Relaxed point defects in Cs2CdTe2 (Ibam)

Each is one defect in a periodic cell, named by the atoms that it adds and removes. Nearby atoms may have rearranged, and its site needn't be the most stable one. Unless it was free, the lattice is the bulk crystal's, which may come from another functional.

One Te vacancy (Cd12Cs24Te23), relaxed in r2SCANh:
59
Lattice="-12.0017 -7.7399 3.732 12.0017 -7.7399 -3.732 0 0 14.928" pbc="T T T"
Cs 1.358 -9.972 0.008
Te 5.481 -9.376 0.001
Te 2.415 -6.25 0.017
Cs 6.635 -5.567 -0.003
Cs 2.529 -2.442 -0.001
Cd 0.19 -15.306 1.434
Cd -4.017 -7.799 1.863
Cd 3.996 -7.773 1.877
Te -1.347 -13.833 3.559
Cs -2.483 -2.159 3.642
Te 1.552 -1.466 3.569
Cs -1.437 -9.96 3.745
Cs 6.645 -9.947 3.748
Te -5.564 -9.345 3.742
Te 2.469 -9.34 3.735
Te -2.529 -6.168 3.73
Te 5.523 -6.165 3.714
Cs -6.468 -5.521 3.726
Cs 1.407 -5.474 3.729
Cs 2.61 -13.236 3.819
Cd 0.04 -15.448 5.5
Cd -4.019 -7.77 5.602
Cd 3.992 -7.733 5.589
Te 2.471 -6.139 7.449
Te 1.509 -13.879 7.464
Cs -2.496 -13.259 7.466
Cs -6.601 -9.976 7.471
Cs 1.397 -9.951 7.455
Te -2.508 -9.34 7.467
Te 5.5 -9.313 7.462
Te -5.521 -6.147 7.454
Cs -1.462 -5.497 7.463
Cs 6.623 -5.536 7.467
Cs 2.541 -2.191 7.464
Te -1.422 -1.525 7.462
Cd -4.022 -7.748 9.329
Cd 3.96 -7.744 9.323
Cd 0.035 -15.448 9.427
Cs 2.597 -13.239 11.111
Cs -1.452 -9.959 11.183
Cs 6.53 -10.008 11.18
Te -5.541 -9.34 11.186
Te 2.439 -9.341 11.195
Te -2.524 -6.155 11.197
Te 5.419 -6.144 11.214
Cs -6.558 -5.501 11.201
Cs 1.397 -5.472 11.199
Cs -2.49 -2.156 11.289
Te -1.35 -13.834 11.368
Te 1.545 -1.468 11.359
Cd -4.02 -7.772 13.06
Cd 3.963 -7.781 13.068
Cd 0.188 -15.308 13.493
Cs -2.776 -13.396 14.926
Cs -6.622 -9.972 14.919
Te -2.532 -9.401 14.924
Te -5.537 -6.195 14.939
Cs -1.484 -5.541 14.929
Te -1.683 -1.738 14.931
